Relaxed structures from a DFT study of a Si dangling bond (backed by three Si, a centre of the Pb family) near the interface of SiO2 on Si(001) (model 2)

They can include metastable forms and reference structures, such as a clean host or a free molecule. Learned potentials proposed many of the starting structures, and made any amorphous part.

A periodic cell (H11O168Si334, charge +1), relaxed in HSE06:
513
Lattice="12.1738 12.1738 0 -12.1738 12.1738 0 0.0833 -0.0539 29.9199" pbc="T T T"
H -0.071 8.159 0.075
H -0.073 20.332 0.075
Si -3.124 6.941 0.231
Si -3.125 19.114 0.234
Si -5.146 10.742 0.542
Si 7.031 10.743 0.549
Si 4.105 5.252 0.686
O -4.336 7.922 0.692
O 7.837 7.923 0.694
Si 4.106 17.423 0.684
Si -11.242 12.574 0.836
Si 0.93 12.575 0.839
O -3.574 5.568 0.956
O -3.577 17.742 0.958
Si -2.121 3.006 1.113
O 3.886 6.799 1.092
Si -1.028 7.746 1.113
Si -2.12 15.18 1.113
O 3.886 18.97 1.091
Si -1.029 19.919 1.115
Si 0.013 4.096 1.238
O -10.131 11.424 1.172
O 2.042 11.425 1.176
H -8.647 13.397 1.166
H 3.528 13.394 1.167
Si -7.26 13.927 1.244
Si 4.914 13.924 1.244
Si 0.013 16.27 1.238
Si -1.264 11.635 1.285
Si 10.911 11.634 1.281
O 2.983 9.097 1.913
O 2.984 21.269 1.911
Si -4.864 8.844 1.956
Si 7.311 8.843 1.96
Si -6.021 12.218 2.223
Si 6.153 12.218 2.227
Si 1.128 2.333 2.307
Si -3.44 4.587 2.256
Si 1.127 14.508 2.309
Si -3.441 16.76 2.258
Si 3.542 7.651 2.438
Si -7.434 15.929 2.382
Si 4.74 15.928 2.381
Si 3.542 19.823 2.437
Si -0.13 6.064 2.485
Si -1.183 9.646 2.487
Si -9.661 10.559 2.474
Si 2.512 10.56 2.477
Si -2.252 13.319 2.501
Si 9.922 13.317 2.499
Si -0.13 18.238 2.486
Si -1.183 21.82 2.486
Si -6.586 8.004 3.525
Si 5.588 8.004 3.527
Si -3.147 9.187 3.635
Si 9.028 9.186 3.637
Si -7.816 11.492 3.624
Si 4.357 11.492 3.627
Si -4.244 12.829 3.648
Si -5.439 16.441 3.552
Si 6.736 16.44 3.55
Si 2.955 3 3.685
Si 1.79 6.672 3.717
Si 7.931 12.828 3.651
Si 2.956 15.174 3.686
Si 1.791 18.845 3.717
Si -1.904 5.455 3.842
Si 0.633 10.216 3.846
Si -1.905 17.629 3.843
Si 0.634 22.389 3.843
Si -0.527 1.81 3.885
Si -0.528 13.985 3.887
Si -6.045 6.122 4.905
Si 6.128 6.123 4.907
Si -7.236 9.714 5.03
Si 4.937 9.713 5.033
Si -3.684 10.991 5.029
Si 8.489 10.988 5.033
Si -8.496 13.334 4.979
Si 3.678 13.335 4.98
Si -4.869 14.645 5.001
Si 7.307 14.646 5
Si 2.389 4.831 5.056
Si -2.54 7.349 5.056
Si 0.045 12.103 5.139
Si 2.39 17.004 5.057
Si -2.541 19.523 5.058
Si 0.046 24.275 5.136
Si -1.202 3.65 5.169
Si 1.22 8.422 5.182
Si -1.204 15.824 5.171
Si 1.219 20.597 5.18
Si 4.288 5.473 6.312
Si 4.291 17.646 6.311
Si -4.321 6.698 6.413
Si -0.676 7.881 6.441
Si -9.072 9.089 6.41
Si 3.102 9.088 6.413
Si -5.471 10.357 6.414
Si 6.702 10.353 6.42
Si -1.842 11.536 6.412
Si 10.334 11.534 6.41
Si -10.28 12.732 6.419
Si 1.894 12.732 6.42
Si -6.69 13.998 6.355
Si 5.486 13.998 6.356
Si -3.066 15.201 6.434
Si 9.111 15.201 6.432
Si -4.322 18.872 6.416
Si -0.677 20.055 6.44
Si 0.617 4.265 6.492
Si 0.617 16.439 6.492
Si 3.678 7.262 7.749
Si -6.081 12.183 7.742
Si 6.094 12.183 7.744
Si -7.294 15.828 7.718
Si 4.883 15.827 7.719
Si 3.678 19.438 7.745
Si 1.251 2.392 7.771
Si -3.673 4.866 7.768
Si -0.032 6.082 7.822
Si -4.897 8.525 7.771
Si 7.274 8.521 7.781
Si -1.237 9.724 7.784
Si -9.694 10.916 7.775
Si 2.481 10.916 7.776
Si -2.44 13.363 7.768
Si 9.738 13.361 7.764
Si 1.25 14.566 7.772
Si -3.677 17.041 7.77
Si -0.035 18.256 7.819
Si -1.24 21.896 7.784
Si -0.589 1.771 9.115
Si 3.067 3.032 9.115
Si 1.832 6.709 9.124
Si -6.712 7.909 9.129
Si 5.456 7.903 9.143
Si -3.067 9.114 9.124
Si 9.107 9.114 9.129
Si 0.62 10.329 9.113
Si -7.884 11.566 9.119
Si 4.29 11.568 9.12
Si -4.259 12.753 9.115
Si 7.922 12.753 9.112
Si -0.59 13.945 9.115
Si 3.067 15.206 9.113
Si -5.491 16.415 9.128
Si 6.69 16.416 9.128
Si 1.831 18.88 9.117
Si 0.619 22.499 9.112
Si -1.856 5.454 9.156
Si -1.857 17.627 9.155
Si -1.229 3.589 10.459
Si 2.441 4.864 10.456
Si -6.076 6.093 10.47
Si 6.094 6.082 10.486
Si -2.448 7.311 10.486
Si 1.227 8.532 10.501
Si -7.305 9.75 10.481
Si 4.869 9.753 10.486
Si -3.647 10.94 10.486
Si 8.525 10.943 10.49
Si 0.02 12.129 10.506
Si -8.506 13.372 10.489
Si 3.666 13.373 10.487
Si -4.891 14.56 10.469
Si 7.291 14.554 10.467
Si -1.231 15.765 10.458
Si 2.44 17.041 10.45
Si -2.452 19.482 10.487
Si 1.222 20.7 10.498
Si 0.018 24.301 10.504
Si 0.597 4.246 11.782
Si 4.26 5.466 11.83
Si -4.265 6.726 11.841
Si -0.629 7.938 11.843
Si -9.129 9.171 11.849
Si -5.479 10.358 11.828
Si 6.694 10.365 11.835
Si -3.057 15.125 11.806
Si 9.125 15.127 11.813
Si 0.6 16.415 11.778
Si 4.272 17.648 11.806
Si -4.266 18.897 11.85
Si -0.63 20.1 11.844
Si 3.043 9.188 11.858
Si -1.811 11.497 11.863
Si 10.366 11.495 11.867
Si -10.314 12.727 11.862
Si 1.858 12.736 11.866
Si -6.697 13.954 11.873
Si 5.483 13.959 11.86
Si 1.242 2.424 13.124
Si -3.677 4.819 13.076
Si -0.053 6.068 13.117
Si 3.692 7.338 13.129
Si 1.246 14.609 13.128
Si -3.672 16.989 13.078
Si -0.054 18.232 13.117
Si 3.688 19.5 13.127
Si -4.824 8.596 13.204
Si 7.35 8.598 13.207
Si -2.463 13.302 13.201
Si 9.701 13.291 13.214
Si -7.269 15.814 13.197
Si 4.901 15.825 13.162
Si -1.191 9.719 13.312
Si -9.742 10.93 13.323
Si 2.431 10.944 13.338
Si -6.132 12.114 13.253
Si 6.026 12.12 13.252
Si -1.199 21.882 13.309
Si -0.575 1.81 14.446
Si -1.91 5.431 14.441
Si 1.797 6.755 14.354
Si -0.577 13.962 14.437
Si 1.801 18.9 14.356
Si 3.034 3.038 14.516
Si -6.654 7.949 14.491
Si 5.519 7.962 14.498
Si 3.081 15.203 14.482
Si -5.423 16.435 14.526
Si 6.74 16.434 14.509
Si -1.904 17.585 14.451
Si -4.299 12.68 14.59
Si 7.857 12.682 14.59
Si -3.043 9.168 14.681
Si 9.133 9.158 14.69
Si -7.898 11.447 14.717
Si 4.264 11.498 14.742
Si 0.615 22.479 14.735
Si 0.6 10.352 14.752
Si 2.555 5.014 15.673
Si 2.544 17.148 15.667
Si -1.218 3.611 15.764
Si -5.817 6.196 15.791
Si -2.781 7.118 15.84
Si -4.761 14.609 15.837
Si 7.39 14.612 15.833
Si -1.202 15.763 15.765
Si -5.809 18.381 15.792
Si -2.768 19.278 15.845
Si -8.454 13.399 15.945
Si 3.662 13.455 15.949
Si -0.064 0.079 15.996
Si 1.159 8.356 15.955
Si -0.022 12.319 16.005
Si 1.163 20.497 15.959
Si -7.301 9.544 16.11
Si 4.861 9.569 16.103
Si -3.681 10.977 16.146
Si 8.472 10.973 16.138
O -4.306 6.652 16.407
O -4.3 18.828 16.413
Si 0.594 4.548 16.889
Si 0.613 16.65 16.927
Si 4.242 6.05 17.003
Si 4.229 18.195 16.996
Si -0.707 7.321 17.095
Si -10.465 13.326 17.101
Si -0.691 19.448 17.105
Si -2.066 12.438 17.236
Si 10.073 12.45 17.227
Si -6.58 14.167 17.198
Si 5.558 14.158 17.184
Si -2.816 14.764 17.179
Si 9.335 14.78 17.167
Si 3.209 8.226 17.272
Si 1.791 13.093 17.334
Si 3.214 20.375 17.27
Si -5.416 9.956 17.534
Si 6.741 9.959 17.539
O -0.081 5.882 17.567
O -0.057 18.016 17.567
O -6.877 15.508 18.053
O 5.315 15.507 18.054
H 2.156 11.966 18.226
O -6.139 13.024 18.243
O 6.023 13.02 18.234
Si 1.449 3.109 18.492
O -0.853 8.121 18.488
Si 1.462 15.183 18.497
O -0.843 20.239 18.504
O -3.058 3.357 18.629
O -3.053 15.53 18.633
Si 4.282 4.428 18.674
Si 4.273 16.577 18.676
O 2.998 8.497 18.88
O 2.994 20.668 18.874
O 2.891 3.643 19.004
Si -6.142 11.607 19.01
Si 6.016 11.614 19.014
O 2.895 15.786 19.005
O 9.927 10.154 19.136
O -2.278 10.172 19.187
Si -4.885 8.395 19.348
Si 7.287 8.4 19.347
O -3.334 7.849 19.413
Si 10.486 11.649 19.375
Si -1.687 11.661 19.404
O -3.337 20.027 19.412
O -5.915 7.133 19.494
O 6.258 7.136 19.494
Si -1.93 8.65 19.543
Si -1.923 20.809 19.534
O -7.643 11.376 19.585
O 4.531 11.386 19.621
O 0.467 2.98 19.753
O 0.486 15.124 19.785
O -0.113 23.875 19.802
O -0.12 11.695 19.858
O 4.883 4.949 20.073
O 4.878 17.118 20.07
O 7.067 11.699 20.246
Si -3.269 15.383 20.237
Si 8.898 15.38 20.233
O -5.116 11.705 20.26
Si 2.942 8.32 20.491
O 7.902 14.147 20.507
O -4.283 14.161 20.509
Si 2.941 20.489 20.485
Si 5.39 6.371 20.649
H -5.099 9.222 20.556
H 7.074 9.222 20.559
O 9.649 12.234 20.627
O -2.535 12.258 20.646
Si 5.386 18.537 20.642
O -9.859 12.183 20.693
O 2.324 12.198 20.793
O -1.852 2.888 20.92
O 1.449 7.898 20.939
Si -8.528 11.271 20.929
O -1.851 15.061 20.931
O 1.447 20.076 20.935
O -3.926 4.493 20.969
O 4.079 7.266 20.989
O -1.187 8.645 20.962
Si 3.65 11.273 20.968
Si -4.059 12.649 21.028
Si 8.125 12.633 21.019
O -3.919 16.675 20.97
O 4.077 19.438 20.985
O -1.189 20.831 20.958
Si -11.421 12.11 21.123
Si -0.274 2.775 21.174
O -8.928 9.735 21.172
O 3.243 9.735 21.185
Si 0.75 12.113 21.173
Si -0.271 14.94 21.19
O 0.2 1.332 21.707
Si 0.033 7.906 21.724
Si 0.031 20.086 21.72
O -0.45 6.373 21.818
O 0.18 13.501 21.76
O -0.458 18.557 21.826
O -5.856 5.99 21.919
O -5.85 18.169 21.922
O -7.669 11.744 22.198
O 4.54 11.71 22.231
O 0.124 3.859 22.277
O 0.641 10.991 22.299
O 0.117 16.037 22.289
Si -4.818 16.966 22.302
Si 7.347 16.96 22.301
O 0.64 23.18 22.265
H -4.242 12.518 22.474
H 7.954 12.497 22.466
O -5.574 15.599 22.749
O 6.592 15.592 22.748
Si -0.163 5.285 22.961
Si -0.165 17.464 22.964
O 0.125 8.639 23.171
O 0.129 20.833 23.16
Si 0.056 22.406 23.544
O -3.916 5.221 23.571
Si 0.054 10.211 23.566
O -3.91 17.401 23.575
O 1.15 5.772 23.735
Si -7.569 12.184 23.745
O -7.182 13.742 23.724
O 4.984 13.738 23.737
O 1.152 17.953 23.734
O -1.457 10.742 23.807
O 10.719 10.762 23.791
Si 4.607 12.176 23.77
O -1.361 5.289 24.023
O -1.357 17.472 24.034
Si -6.055 14.822 24.088
Si 6.114 14.818 24.09
O -9.006 11.932 24.436
O 3.162 11.919 24.443
Si -2.754 4.794 24.623
O -6.447 11.372 24.556
O 5.728 11.385 24.605
Si -2.75 16.969 24.627
O -2.631 3.184 24.753
O -3.961 10.631 24.78
O 8.217 10.63 24.786
O -4.842 14.044 24.84
O 7.331 14.042 24.837
O -2.628 15.358 24.752
O 0.984 22.695 24.839
O 0.98 10.495 24.865
O 3.231 5.233 25.035
O 5.61 6.35 24.965
O -5.842 8.869 24.958
O 6.333 8.873 24.968
Si -2.446 11.096 25.036
Si 9.733 11.101 25.029
O 3.231 17.405 25.034
O 5.612 18.521 24.964
O -6.708 15.915 25.066
O 5.468 15.914 25.069
Si 1.647 5.404 25.211
O -2.518 12.713 25.226
O 9.657 12.716 25.226
Si 1.648 17.577 25.209
Si -5.449 10.387 25.334
Si 6.733 10.387 25.354
Si 4.74 5.097 25.503
Si -9.781 10.995 25.491
Si 2.39 10.985 25.502
Si -3.34 14.092 25.454
Si 8.831 14.092 25.455
Si 4.74 17.27 25.504
O 0.976 3.98 25.637
O 0.978 16.153 25.633
Si -6.132 7.597 25.89
Si 6.044 7.597 25.895
O -8.871 9.721 25.889
O 3.309 9.716 25.9
O -2.991 5.474 26.075
O -2.989 17.642 26.082
O 1.264 6.622 26.209
O -1.865 10.193 26.24
O 1.264 18.793 26.209
O -1.849 22.367 26.225
O -9.268 14.624 26.577
O 2.907 14.623 26.578
Si 1.377 2.913 26.794
O -4.813 7.243 26.751
O 7.364 7.24 26.751
Si 1.377 15.087 26.792
O 0.446 1.566 26.853
O -7.336 7.907 26.918
O 4.843 7.903 26.928
O -10.038 11.766 26.881
O 2.136 11.762 26.89
O 0.447 13.738 26.854
O 6.66 10.55 26.981
O -5.533 10.563 26.96
O -3.399 14.388 27.037
O 8.77 14.389 27.038
O 4.738 5.147 27.118
O 4.737 17.321 27.118
H -8.553 14.818 27.189
H 3.62 14.815 27.192
Si -3.909 6.023 27.291
Si -8.452 8.999 27.284
Si 3.726 8.995 27.294
Si -3.907 18.195 27.294
O -0.158 8.51 27.511
O -0.159 20.682 27.509
Si 1.084 7.434 27.599
Si -1.048 9.881 27.586
Si 1.084 19.608 27.597
Si -1.045 22.054 27.58
Si -11.274 12.407 27.689
Si 0.899 12.407 27.692
O -4.874 16.979 27.776
O 7.3 16.98 27.773
O 2.421 8.294 27.935
O -0.17 11.212 27.869
O 2.419 20.472 27.927
O -0.166 23.384 27.868
O -6.755 15.086 28.103
O 5.422 15.083 28.102
O 1.156 3.699 28.171
O 1.154 15.875 28.168
Si -6.408 16.675 28.164
Si 5.767 16.673 28.163
O -7.756 10.041 28.322
O 4.424 10.038 28.331
O -6.693 12.462 28.289
O 5.488 12.458 28.29
Si -6.351 10.867 28.354
Si 5.83 10.862 28.365
O -3.04 6.582 28.544
O -2.884 12.33 28.531
O 9.289 12.331 28.529
O -3.04 18.754 28.547
Si -3.305 13.891 28.554
Si 8.869 13.892 28.555
O 0.911 6.285 28.744
O 0.915 18.461 28.745
O -2.168 9.791 28.775
O -2.171 21.967 28.764
Si -6.323 13.84 29.058
Si 5.852 13.838 29.058
O -10.9 12.902 29.187
O 1.271 12.903 29.19
Si 1.301 4.799 29.32
O -4.731 13.978 29.3
O 7.445 13.979 29.304
Si 1.302 16.973 29.318
O -2.319 2.652 29.427
O -2.321 14.826 29.428
Si -2.779 11.091 29.605
Si 9.396 11.09 29.601
O -6.699 17.295 29.616
O 5.476 17.293 29.616
O 2.861 4.743 29.798
O 2.863 16.914 29.797
